Relaxed structures: P4/nmm BaZrN2(001) on P63/mmc BN(0001)

3 cells of BaZrN2(001) on 10 of BN(0001), with [100] along [1-100]; the film is strained by +4.1% and +0.2% in the plane and −1.8% along its normal. The learned potential PET-MAD placed the film on the substrate, for up to three pairs of terminations. DFT then relaxed up to 6 Å on each side of the interface, with the rest of the substrate held and the rest of the film rigid, and the same atoms of each slab alone.

The strained slab of P4/nmm BaZrN2(001) alone (18 Ba, 36 N and 18 Zr atoms), relaxed in r2SCAN+rVV10:
72
Lattice="0 4.3341 0 -12.5114 0 0 0 0 35.84" pbc="T T F"
Ba -10.682 0.375 6.856
Ba -6.512 0.402 6.855
Ba -2.341 0.403 6.855
N -8.794 2.567 7.073
N -4.625 2.567 7.074
N -0.454 2.576 7.073
Zr -8.729 2.565 9.031
Zr -4.559 2.567 9.031
Zr -0.389 2.568 9.031
N -8.739 0.399 9.659
N -4.569 0.4 9.659
N -0.398 0.401 9.659
N -10.816 2.569 9.812
N -6.645 2.567 9.813
N -2.474 2.568 9.813
Zr -10.821 0.401 10.438
Zr -6.65 0.4 10.439
Zr -2.48 0.401 10.439
N -10.826 0.402 12.413
N -6.655 0.402 12.413
N -2.485 0.402 12.413
Ba -8.742 2.568 12.565
Ba -4.571 2.568 12.565
Ba -0.401 2.568 12.565
Ba -10.827 0.402 15.103
Ba -6.657 0.402 15.103
Ba -2.486 0.402 15.103
N -8.741 2.57 15.254
N -4.571 2.57 15.254
N -0.4 2.57 15.254
Zr -8.741 2.569 17.234
Zr -4.571 2.569 17.234
Zr -0.4 2.569 17.234
N -8.741 0.403 17.876
N -4.571 0.403 17.876
N -0.4 0.403 17.876
N -10.826 2.57 18.002
N -6.656 2.57 18.002
N -2.486 2.57 18.002
Zr -10.826 0.403 18.643
Zr -6.656 0.403 18.643
Zr -2.486 0.403 18.643
N -10.826 0.402 20.623
N -6.655 0.402 20.623
N -2.485 0.402 20.623
Ba -8.742 2.568 20.774
Ba -4.571 2.568 20.774
Ba -0.401 2.568 20.774
Ba -10.827 0.402 23.313
Ba -6.657 0.402 23.313
Ba -2.486 0.402 23.313
N -8.741 2.57 23.464
N -4.571 2.57 23.464
N -0.4 2.57 23.464
Zr -8.741 2.57 25.438
Zr -4.571 2.57 25.438
Zr -0.4 2.57 25.438
N -8.739 0.401 26.05
N -4.569 0.401 26.05
N -0.399 0.401 26.05
N -10.827 2.567 26.213
N -6.657 2.567 26.213
N -2.486 2.567 26.213
Zr -10.826 0.401 26.83
Zr -6.655 0.401 26.83
Zr -2.485 0.401 26.83
N -10.823 0.401 28.794
N -6.653 0.401 28.794
N -2.482 0.401 28.794
Ba -8.733 2.565 29.073
Ba -4.563 2.565 29.073
Ba -0.392 2.565 29.073
